Relaxed structures from a DFT study of these cases:
- the etch reaction CaO(s) + 2 H(Me2amd)(g) → Ca(Me2amd)2(g) + H2O(g) (Me2amd = N,N'-dimethylacetamidinate) of bulk CaO (Fm-3m)
- the reaction Ca* + 2 H(Me2amd)(g) → Ca vacancy holding 2 H + Ca(Me2amd)2(g) (Me2amd = N,N'-dimethylacetamidinate) at a top Ca atom (originally bonded to 5 O) on bare CaO(100)
- a top Ca atom (originally bonded to 5 O) carrying 1 Me2amd (the surface has 1 H on its O atoms; Me2amd = N,N'-dimethylacetamidinate) on bare CaO(100)
- a top Ca atom (originally bonded to 5 O) carrying 2 Me2amd (the surface has 2 H on its O atoms; Me2amd = N,N'-dimethylacetamidinate) on bare CaO(100)
- the reaction Ca(Me2amd)* + H(Me2amd)(g) → Ca(Me2amd)2* + H* (on O) (Me2amd = N,N'-dimethylacetamidinate) at a top Ca atom (originally bonded to 5 O) on bare CaO(100)
- the reaction Ca(Me2amd)2* + 2 H* (on O) → Ca vacancy holding 2 H + Ca(Me2amd)2(g) (Me2amd = N,N'-dimethylacetamidinate) at a top Ca atom (originally bonded to 5 O) on bare CaO(100)

They can include metastable forms and reference structures, such as a clean host or a free molecule. Learned potentials proposed many of the starting structures, and made any amorphous part.

A slab (Ca47H2O48), relaxed in r2SCAN+rVV10 with the first 24 atoms held:
97
Lattice="12.1866 0 0 4.6871 11.2492 0 0 0 27.5" pbc="T T F"
O 0 0.001 6.023
Ca 9.844 0.47 6
O 7.499 0.938 6.024
Ca 5.157 1.407 6
O 2.812 1.876 6.024
Ca 12.656 2.345 6
O 10.311 2.813 6.023
Ca 7.969 3.282 6
O 5.623 3.75 6.023
Ca 3.282 4.218 6.001
O 13.123 4.688 6.023
Ca 10.781 5.157 6.001
O 8.436 5.625 6.024
Ca 6.093 6.094 6
O 3.749 6.563 6.024
Ca 13.593 7.032 6
O 11.249 7.5 6.023
Ca 8.906 7.969 6
O 6.562 8.437 6.024
Ca 4.219 8.906 6.001
O 14.061 9.375 6.024
Ca 11.718 9.844 6
O 9.374 10.313 6.023
Ca 7.031 10.781 6
O 7.971 3.271 8.341
Ca 8.424 5.617 8.338
O 6.084 6.099 8.341
O 8.909 7.985 8.349
Ca 0.003 0.003 8.364
O 9.846 0.467 8.351
Ca 7.497 0.95 8.37
O 5.154 1.41 8.359
Ca 2.817 1.878 8.37
O 12.654 2.346 8.355
Ca 10.304 2.812 8.364
Ca 5.639 3.76 8.374
O 3.283 4.216 8.359
Ca 13.128 4.683 8.367
O 10.796 5.154 8.351
Ca 3.76 6.557 8.371
O 13.583 7.03 8.352
Ca 11.246 7.498 8.355
Ca 6.558 8.431 8.364
O 4.218 8.909 8.351
Ca 14.059 9.374 8.359
O 11.714 9.835 8.352
Ca 9.371 10.319 8.367
O 7.031 10.78 8.355
O 8.472 5.649 10.608
Ca 9.83 0.466 10.74
Ca 10.728 5.159 10.718
Ca 13.591 7.019 10.738
Ca 8.887 7.92 10.718
Ca 4.21 8.897 10.74
Ca 11.706 9.847 10.738
O 12.186 0.001 10.767
O 7.493 0.913 10.754
Ca 5.174 1.437 10.767
O 2.818 1.881 10.778
Ca 12.654 2.347 10.759
O 10.317 2.817 10.793
Ca 7.988 3.34 10.815
O 5.647 3.766 10.797
Ca 3.316 4.225 10.767
O 13.103 4.689 10.796
Ca 6.156 6.09 10.816
O 3.724 6.568 10.754
O 11.232 7.489 10.806
O 6.569 8.441 10.792
O 14.05 9.368 10.767
O 9.367 10.294 10.796
Ca 7.032 10.779 10.759
Ca 0.009 0.008 13.109
O 9.852 0.427 13.087
Ca 7.473 0.904 13.117
O 5.137 1.382 13.105
Ca 2.842 1.896 13.125
O 12.64 2.349 13.106
Ca 10.243 2.702 13.132
O 7.98 3.074 13.09
O 3.25 4.214 13.104
Ca 13.183 4.641 13.115
O 5.906 6.185 13.09
Ca 3.707 6.553 13.116
O 13.544 7.017 13.099
Ca 11.34 7.561 13.11
Ca 6.432 8.417 13.132
O 4.183 8.932 13.087
Ca 14.079 9.387 13.105
O 11.686 9.804 13.099
Ca 9.353 10.385 13.115
O 7.028 10.766 13.105
Ca 5.783 3.857 13.172
O 10.827 5.151 13.193
O 8.919 8.015 13.194
H 9.879 5.203 13.375
H 8.601 7.12 13.375

A slab (Ca47H2O48), relaxed in r2SCAN+rVV10 with the first 24 atoms held:
97
Lattice="12.1866 0 0 4.6871 11.2492 0 0 0 27.5" pbc="T T F"
O 0 0.001 6.023
Ca 9.844 0.47 6
O 7.499 0.938 6.024
Ca 5.157 1.407 6
O 2.812 1.876 6.024
Ca 12.656 2.345 6
O 10.311 2.813 6.023
Ca 7.969 3.282 6
O 5.623 3.75 6.023
Ca 3.282 4.218 6.001
O 13.123 4.688 6.023
Ca 10.781 5.157 6.001
O 8.436 5.625 6.024
Ca 6.093 6.094 6
O 3.749 6.563 6.024
Ca 13.593 7.032 6
O 11.249 7.5 6.023
Ca 8.906 7.969 6
O 6.562 8.437 6.024
Ca 4.219 8.906 6.001
O 14.061 9.375 6.024
Ca 11.718 9.844 6
O 9.374 10.313 6.023
Ca 7.031 10.781 6
O 9.846 0.469 8.348
O 5.158 1.413 8.343
Ca 8.425 5.628 8.328
O 6.104 6.092 8.345
O 13.583 7.026 8.346
O 4.221 8.906 8.348
O 11.718 9.838 8.344
O 7.032 10.782 8.348
Ca 7.498 0.933 8.36
Ca 2.814 1.874 8.37
O 12.654 2.35 8.352
Ca 10.313 2.802 8.368
O 7.978 3.295 8.352
Ca 5.626 3.751 8.369
O 3.278 4.221 8.353
Ca 13.137 4.683 8.365
O 10.764 5.157 8.378
Ca 3.741 6.567 8.361
Ca 11.248 7.507 8.365
O 8.906 7.954 8.351
Ca 6.563 8.441 8.37
Ca 14.066 9.372 8.365
Ca 9.372 10.324 8.362
Ca 4.693 11.247 8.367
O 7.502 0.913 10.738
Ca 10.833 5.141 10.729
O 3.714 6.569 10.739
Ca 11.721 9.855 10.747
O 9.382 10.344 10.74
Ca 9.852 0.445 10.755
Ca 5.157 1.425 10.767
O 2.815 1.887 10.768
Ca 12.663 2.329 10.777
O 10.317 2.828 10.774
Ca 7.962 3.207 10.781
O 5.649 3.767 10.756
Ca 3.296 4.218 10.775
O 13.103 4.688 10.793
O 8.443 5.624 10.769
Ca 6.01 6.113 10.765
Ca 13.588 7.039 10.766
O 11.233 7.476 10.769
Ca 8.921 8.046 10.779
O 6.58 8.422 10.757
Ca 4.231 8.905 10.776
O 14.061 9.37 10.761
Ca 7.032 10.78 10.775
O 4.693 11.247 10.765
H 8.328 5.647 11.736
O 7.988 3.094 13.033
O 5.908 6.132 13.005
O 8.977 8.149 13.032
O 9.862 0.433 13.086
Ca 7.477 0.904 13.13
O 5.157 1.435 13.09
Ca 2.845 1.894 13.135
O 12.642 2.36 13.104
Ca 10.254 2.708 13.126
Ca 5.77 3.837 13.145
O 3.25 4.225 13.099
Ca 13.194 4.669 13.145
Ca 3.726 6.578 13.136
O 13.541 7.023 13.097
Ca 11.205 7.603 13.123
Ca 6.653 8.306 13.145
O 4.206 8.914 13.094
Ca 14.071 9.372 13.124
O 11.735 9.844 13.081
Ca 9.357 10.365 13.13
O 7.033 10.806 13.092
Ca 4.724 11.212 13.138
O 10.829 5.137 13.171
H 9.936 5.298 13.505

A molecule (C8CaH18N4), relaxed in r2SCAN+rVV10:
31
C8CaH18N4
Ca 0.005 0 0.005
N -2.2 0.02 0.731
C -3.599 0.201 0.427
C -1.842 -0.284 1.982
C -2.892 -0.435 3.055
N -0.539 -0.445 2.222
C -0.081 -0.779 3.55
H -4.207 -0.692 0.627
H -4.061 1.031 0.98
H -3.706 0.428 -0.635
H -2.469 -0.65 4.031
H -3.49 0.476 3.126
H -3.583 -1.238 2.79
H -0.476 -1.735 3.92
H -0.322 -0.013 4.3
H 1.006 -0.873 3.534
N 1.472 1.327 -1.217
C 2.041 2.636 -1.438
C 1.851 0.294 -1.973
C 2.868 0.424 -3.079
N 1.29 -0.891 -1.713
C 1.67 -2.035 -2.504
H 1.611 3.333 -0.717
H 1.828 3.041 -2.437
H 3.13 2.667 -1.3
H 2.444 0.073 -4.022
H 3.73 -0.215 -2.871
H 3.217 1.443 -3.212
H 1.429 -1.926 -3.572
H 2.742 -2.271 -2.443
H 1.131 -2.912 -2.145

A slab (Ca47H2O48), relaxed in r2SCAN+rVV10 with the first 24 atoms held:
97
Lattice="12.1866 0 0 4.6871 11.2492 0 0 0 27.5" pbc="T T F"
O 0 0.001 6.023
Ca 9.844 0.47 6
O 7.499 0.938 6.024
Ca 5.157 1.407 6
O 2.812 1.876 6.024
Ca 12.656 2.345 6
O 10.311 2.813 6.023
Ca 7.969 3.282 6
O 5.623 3.75 6.023
Ca 3.282 4.218 6.001
O 13.123 4.688 6.023
Ca 10.781 5.157 6.001
O 8.436 5.625 6.024
Ca 6.093 6.094 6
O 3.749 6.563 6.024
Ca 13.593 7.032 6
O 11.249 7.5 6.023
Ca 8.906 7.969 6
O 6.562 8.437 6.024
Ca 4.219 8.906 6.001
O 14.061 9.375 6.024
Ca 11.718 9.844 6
O 9.374 10.313 6.023
Ca 7.031 10.781 6
O 5.152 1.415 8.349
O 7.966 3.27 8.338
Ca 8.437 5.625 8.337
O 8.908 7.981 8.338
O 11.722 9.835 8.349
Ca 0 0.001 8.365
O 9.847 0.467 8.351
Ca 7.5 0.945 8.367
Ca 2.811 1.879 8.364
O 12.652 2.347 8.356
Ca 10.301 2.813 8.366
Ca 5.636 3.749 8.364
O 3.282 4.222 8.361
Ca 13.122 4.687 8.369
O 10.794 5.153 8.354
O 6.08 6.097 8.353
Ca 3.752 6.564 8.37
O 13.592 7.028 8.361
Ca 11.238 7.502 8.364
Ca 6.573 8.438 8.366
O 4.222 8.904 8.357
Ca 14.063 9.371 8.364
Ca 9.374 10.305 8.367
O 7.027 10.783 8.352
O 8.436 5.626 10.604
Ca 9.833 0.462 10.742
Ca 5.167 1.411 10.737
Ca 10.716 5.167 10.728
Ca 6.157 6.084 10.728
Ca 11.707 9.841 10.737
Ca 7.041 10.789 10.741
O 0 0.002 10.77
O 7.496 0.916 10.75
O 2.809 1.888 10.772
Ca 12.642 2.352 10.762
O 10.309 2.821 10.797
Ca 7.98 3.333 10.811
O 5.631 3.768 10.798
Ca 3.3 4.224 10.76
O 13.105 4.693 10.801
O 3.769 6.559 10.801
Ca 13.574 7.028 10.76
O 11.243 7.483 10.798
Ca 8.894 7.918 10.811
O 6.565 8.43 10.796
Ca 4.232 8.9 10.762
O 14.065 9.363 10.771
O 9.377 10.336 10.75
Ca 0 0.001 13.112
O 9.859 0.434 13.089
Ca 7.495 0.886 13.107
O 5.135 1.421 13.088
Ca 2.805 1.881 13.112
O 12.636 2.363 13.107
Ca 10.229 2.728 13.136
O 7.935 3.087 13.097
Ca 5.682 3.651 13.138
O 3.285 4.236 13.11
Ca 13.175 4.669 13.122
Ca 3.699 6.582 13.122
O 13.588 7.016 13.11
Ca 11.192 7.6 13.138
O 8.939 8.164 13.097
Ca 6.644 8.524 13.136
O 4.238 8.889 13.106
Ca 14.068 9.371 13.112
O 11.738 9.83 13.087
Ca 9.378 10.365 13.107
O 7.015 10.817 13.088
O 10.833 5.141 13.188
O 6.04 6.11 13.188
H 9.902 5.322 13.381
H 6.972 5.93 13.381

A slab (Ca47H2O48), relaxed in r2SCAN+rVV10 with the first 24 atoms held:
97
Lattice="12.1866 0 0 4.6871 11.2492 0 0 0 27.5" pbc="T T F"
O 0 0.001 6.023
Ca 9.844 0.47 6
O 7.499 0.938 6.024
Ca 5.157 1.407 6
O 2.812 1.876 6.024
Ca 12.656 2.345 6
O 10.311 2.813 6.023
Ca 7.969 3.282 6
O 5.623 3.75 6.023
Ca 3.282 4.218 6.001
O 13.123 4.688 6.023
Ca 10.781 5.157 6.001
O 8.436 5.625 6.024
Ca 6.093 6.094 6
O 3.749 6.563 6.024
Ca 13.593 7.032 6
O 11.249 7.5 6.023
Ca 8.906 7.969 6
O 6.562 8.437 6.024
Ca 4.219 8.906 6.001
O 14.061 9.375 6.024
Ca 11.718 9.844 6
O 9.374 10.313 6.023
Ca 7.031 10.781 6
O 7.971 3.271 8.341
Ca 8.424 5.617 8.338
O 6.084 6.099 8.341
O 8.909 7.985 8.349
Ca 0.003 0.003 8.364
O 9.846 0.467 8.351
Ca 7.497 0.95 8.37
O 5.154 1.409 8.359
Ca 2.817 1.878 8.37
O 12.654 2.346 8.355
Ca 10.304 2.812 8.364
Ca 5.639 3.76 8.374
O 3.283 4.216 8.359
Ca 13.128 4.683 8.367
O 10.796 5.154 8.35
Ca 3.76 6.557 8.371
O 13.583 7.03 8.352
Ca 11.246 7.498 8.355
Ca 6.558 8.431 8.364
O 4.218 8.909 8.351
Ca 14.059 9.374 8.359
O 11.714 9.835 8.352
Ca 9.371 10.318 8.367
O 7.031 10.78 8.355
O 8.472 5.649 10.608
Ca 9.83 0.466 10.74
Ca 10.728 5.159 10.718
Ca 13.591 7.019 10.738
Ca 8.887 7.92 10.718
Ca 4.21 8.896 10.74
Ca 11.706 9.847 10.738
O 12.186 0.001 10.767
O 7.493 0.913 10.754
Ca 5.174 1.437 10.767
O 2.818 1.88 10.777
Ca 12.654 2.347 10.759
O 10.317 2.817 10.792
Ca 7.988 3.34 10.815
O 5.647 3.766 10.797
Ca 3.316 4.225 10.767
O 13.103 4.689 10.795
Ca 6.156 6.09 10.816
O 3.724 6.568 10.754
O 11.232 7.489 10.806
O 6.569 8.441 10.792
O 14.05 9.368 10.767
O 9.367 10.293 10.796
Ca 7.032 10.779 10.759
Ca 0.009 0.008 13.109
O 9.852 0.427 13.087
Ca 7.473 0.904 13.116
O 5.137 1.382 13.104
Ca 2.842 1.896 13.124
O 12.64 2.349 13.105
Ca 10.242 2.702 13.132
O 7.98 3.074 13.09
O 3.251 4.214 13.104
Ca 13.183 4.641 13.115
O 5.906 6.185 13.09
Ca 3.707 6.553 13.116
O 13.544 7.017 13.099
Ca 11.34 7.561 13.11
Ca 6.432 8.418 13.131
O 4.183 8.932 13.087
Ca 14.079 9.387 13.105
O 11.686 9.804 13.098
Ca 9.353 10.385 13.115
O 7.028 10.766 13.105
Ca 5.783 3.857 13.172
O 10.827 5.151 13.193
O 8.919 8.015 13.195
H 9.878 5.203 13.374
H 8.601 7.12 13.376

A slab (Ca47H2O48), relaxed in r2SCAN+rVV10 with the first 24 atoms held:
97
Lattice="12.1866 0 0 4.6871 11.2492 0 0 0 27.5" pbc="T T F"
O 0 0.001 6.023
Ca 9.844 0.47 6
O 7.499 0.938 6.024
Ca 5.157 1.407 6
O 2.812 1.876 6.024
Ca 12.656 2.345 6
O 10.311 2.813 6.023
Ca 7.969 3.282 6
O 5.623 3.75 6.023
Ca 3.282 4.218 6.001
O 13.123 4.688 6.023
Ca 10.781 5.157 6.001
O 8.436 5.625 6.024
Ca 6.093 6.094 6
O 3.749 6.563 6.024
Ca 13.593 7.032 6
O 11.249 7.5 6.023
Ca 8.906 7.969 6
O 6.562 8.437 6.024
Ca 4.219 8.906 6.001
O 14.061 9.375 6.024
Ca 11.718 9.844 6
O 9.374 10.313 6.023
Ca 7.031 10.781 6
O 9.846 0.469 8.348
O 5.158 1.413 8.343
Ca 8.425 5.628 8.328
O 6.104 6.092 8.345
O 13.583 7.026 8.346
O 4.221 8.906 8.348
O 11.718 9.838 8.344
O 7.032 10.782 8.348
Ca 7.498 0.933 8.36
Ca 2.814 1.874 8.37
O 12.654 2.35 8.352
Ca 10.313 2.802 8.368
O 7.978 3.295 8.352
Ca 5.626 3.751 8.369
O 3.278 4.221 8.353
Ca 13.137 4.683 8.365
O 10.764 5.157 8.378
Ca 3.741 6.567 8.361
Ca 11.248 7.507 8.365
O 8.906 7.954 8.351
Ca 6.563 8.441 8.37
Ca 14.066 9.372 8.365
Ca 9.372 10.324 8.362
Ca 4.693 11.247 8.367
O 7.502 0.913 10.738
Ca 10.833 5.141 10.729
O 3.714 6.569 10.739
Ca 11.721 9.855 10.747
O 9.382 10.344 10.74
Ca 9.852 0.445 10.755
Ca 5.157 1.425 10.767
O 2.815 1.887 10.768
Ca 12.663 2.329 10.777
O 10.317 2.828 10.774
Ca 7.962 3.207 10.781
O 5.649 3.767 10.756
Ca 3.296 4.218 10.775
O 13.103 4.688 10.793
O 8.443 5.624 10.769
Ca 6.01 6.113 10.765
Ca 13.588 7.039 10.766
O 11.233 7.475 10.769
Ca 8.921 8.046 10.779
O 6.58 8.422 10.757
Ca 4.231 8.905 10.776
O 14.061 9.37 10.761
Ca 7.032 10.78 10.775
O 4.693 11.247 10.765
H 8.328 5.646 11.736
O 7.988 3.094 13.033
O 5.908 6.132 13.006
O 8.977 8.149 13.032
O 9.862 0.433 13.086
Ca 7.477 0.904 13.13
O 5.157 1.435 13.09
Ca 2.845 1.894 13.135
O 12.642 2.36 13.104
Ca 10.254 2.708 13.126
Ca 5.77 3.837 13.145
O 3.25 4.224 13.099
Ca 13.194 4.669 13.145
Ca 3.726 6.578 13.136
O 13.54 7.023 13.097
Ca 11.205 7.603 13.123
Ca 6.653 8.306 13.145
O 4.206 8.914 13.094
Ca 14.071 9.372 13.124
O 11.735 9.844 13.081
Ca 9.357 10.365 13.13
O 7.033 10.806 13.092
Ca 4.724 11.212 13.138
O 10.829 5.137 13.171
H 9.936 5.298 13.505
